Relaxed structures: amorphous Sn71Al29 oxide

A learned potential made each cell by melting and quenching, and DFT then relaxed it at 0 K.

A cell of the glass, with its volume free (Al10O65Sn25), relaxed in r2SCAN+rVV10:
100
Lattice="10.638 0 0 0 10.638 0 0 0 10.638" pbc="T T T"
Sn 2.273 3.817 0.053
O 3.92 7.133 0.149
Sn 5.416 1.395 0.222
O 9.375 3.819 0.159
Al 0.494 9.696 0.171
O 9.359 9.811 0.421
O 1.364 5.75 0.451
O 3.451 2.085 0.835
O 9.168 6.677 0.823
O 6.531 6.017 0.946
O 1.122 8.157 1.031
O 1.093 2.594 1.22
Al 2.111 0.988 1.485
O 5.791 2.948 1.458
O 3.612 4.634 1.49
Al 0.162 6.484 1.662
Sn 7.589 7.677 1.755
O 8.734 1.533 1.851
Sn 4.614 6.338 1.882
O 0.594 10.525 1.893
O 5.924 0.501 1.991
Sn 9.936 3.221 1.985
O 3.104 9.975 1.952
Al 9.332 10.505 2.095
O 5.594 8.122 2.18
O 0.157 4.966 2.645
O 7.952 9.424 2.67
Sn 7.05 2.148 2.829
Sn 3.976 3.144 2.836
O 8.105 3.9 2.792
Sn 1.677 8.95 2.95
Sn 4.835 9.786 2.854
O 3.162 7.419 3.148
O 0.1 7.69 3.181
O 2.904 1.524 3.324
O 8.071 6.845 3.468
O 5.26 5.762 3.732
O 9.67 10.593 3.806
O 10.601 2.529 3.9
O 5.624 3.075 3.987
O 2.788 4.305 4.026
Sn 7.52 5.181 4.278
O 7.024 0.988 4.501
Sn 0.791 4.287 4.543
O 1.525 10.195 4.559
O 4.45 10.103 4.715
Al 0.1 0.866 4.84
Sn 3.51 6.185 4.838
Sn 8.107 9.976 4.894
O 9.614 5.286 5.121
O 1.484 6.187 5.066
Sn 10.339 7.129 5.085
Sn 2.977 0.799 5.434
O 7.665 3.613 5.522
O 8.86 8.257 5.764
O 6.555 8.997 5.766
Sn 6.063 2.357 5.935
O 1.172 1.612 6.034
O 4.086 2.312 5.989
O 3.542 7.976 6.035
O 7.188 6.041 6.136
O 9.568 0.216 6.16
Al 4.882 9.158 6.31
O 3.983 5.231 6.488
O 1.018 4.061 6.55
O 0.56 8.169 6.567
Al 7.748 4.61 7.122
O 4.115 10.527 7.11
O 7.045 1.186 7.222
Sn 7.475 7.69 7.203
Al 2.24 8.278 7.242
O 6.119 3.853 7.4
O 1.712 10.103 7.471
Sn 10.362 9.743 7.638
Sn 2.528 4.759 7.681
Sn 0.431 2.566 7.827
O 9.077 3.483 7.826
O 5.647 8.187 7.9
O 1.996 6.634 8.105
O 8.477 9.138 8.32
O 2.278 2.131 8.504
O 7.91 5.953 8.517
O 9.929 1.057 8.694
Sn 8.029 2.01 8.708
Sn 3.076 0.34 8.818
Al 5.276 3.606 8.881
O 3.146 8.666 8.894
O 4.824 1.939 9.07
O 1.078 4.164 9.077
O 3.788 4.487 9.312
O 0.406 8.68 9.326
O 6.88 3.546 9.76
Sn 5.019 8.441 9.754
Al 8.03 9.744 9.934
Sn 1.936 7.321 9.971
O 7.285 0.709 10.056
O 4.569 10.305 10.211
O 1.806 0.193 10.428
Sn 8.015 5.171 10.422
O 6.912 8.525 10.522
